Relaxed point defects in Rh2SnGe (P21/c)

Each is one defect in a periodic cell, named by the atoms that it adds and removes. Nearby atoms may have rearranged, and its site needn't be the most stable one. Unless it was free, the lattice is the bulk crystal's, which may come from another functional.

One interstitial He atom (Ge16HeRh32Sn16), relaxed in r2SCAN with the lattice free:
65
Lattice="-7.2422 6.522 5.7137 -7.2365 -6.5229 5.7219 -14.4675 -0.0082 22.8854" pbc="T T T"
Sn -4.487 2.61 4.061
Rh -6.553 -4.648 5.663
Rh -6.53 1.864 5.68
Rh -4.831 -1.854 5.76
Ge -8.097 -6.18 6.859
Ge -8.105 0.351 6.856
Ge -6.406 -2.921 7.406
Rh -9.658 -5.132 8.519
Rh -9.66 1.417 8.518
Rh -6.58 1.373 8.532
Rh -7.979 -1.403 8.594
Ge -8.106 2.897 9.724
Sn -11.724 2.619 9.779
Sn -10.016 -0.641 10.21
Sn -10.004 5.873 10.223
Rh -9.646 1.831 11.378
Rh -12.065 -1.857 11.479
Sn -11.722 0.652 12.614
Sn -11.721 -5.918 12.695
Sn -10.013 -2.634 13.085
Ge -13.593 -2.917 13.166
Rh -13.785 1.367 14.245
Rh -15.179 -1.388 14.327
Rh -12.071 -1.354 14.332
Rh -12.094 5.001 14.337
Ge -15.363 2.871 15.429
Sn -11.717 2.582 15.52
Ge -13.64 -0.357 16.003
Ge -13.733 6.098 16.004
Rh -13.782 -4.663 17.112
Rh -16.909 1.821 17.107
Rh -13.796 1.88 17.111
Rh -15.171 -1.899 17.195
Rh -12.083 -1.8 17.223
Rh -15.224 4.588 17.187
Ge -15.339 -6.183 18.301
Ge -15.346 0.347 18.306
Sn -17.23 -2.643 18.801
Ge -13.6 -2.942 18.858
Rh -16.887 -5.119 19.967
Rh -15.131 -1.407 20.042
Rh -16.863 1.427 19.961
Rh -13.777 1.364 19.974
Sn -18.959 2.774 21.205
Ge -15.332 2.894 21.162
He -18.978 0.557 21.432
Sn -17.13 -0.743 21.669
Sn -17.235 5.888 21.665
Rh -16.876 1.805 22.816
Rh -19.307 -1.862 22.909
Sn -18.955 -5.877 24.097
Sn -18.953 0.606 24.089
Sn -17.227 -2.638 24.516
Ge -20.859 -2.909 24.58
Rh -21.014 1.34 25.691
Rh -22.417 -1.391 25.769
Rh -19.298 -1.444 25.78
Rh -19.303 5.085 25.773
Ge -22.555 2.867 26.879
Ge -20.847 -0.385 27.447
Ge -20.836 6.144 27.438
Rh -24.114 1.832 28.543
Rh -22.418 -1.9 28.627
Rh -22.355 4.589 28.642
Sn -24.487 -2.667 30.224
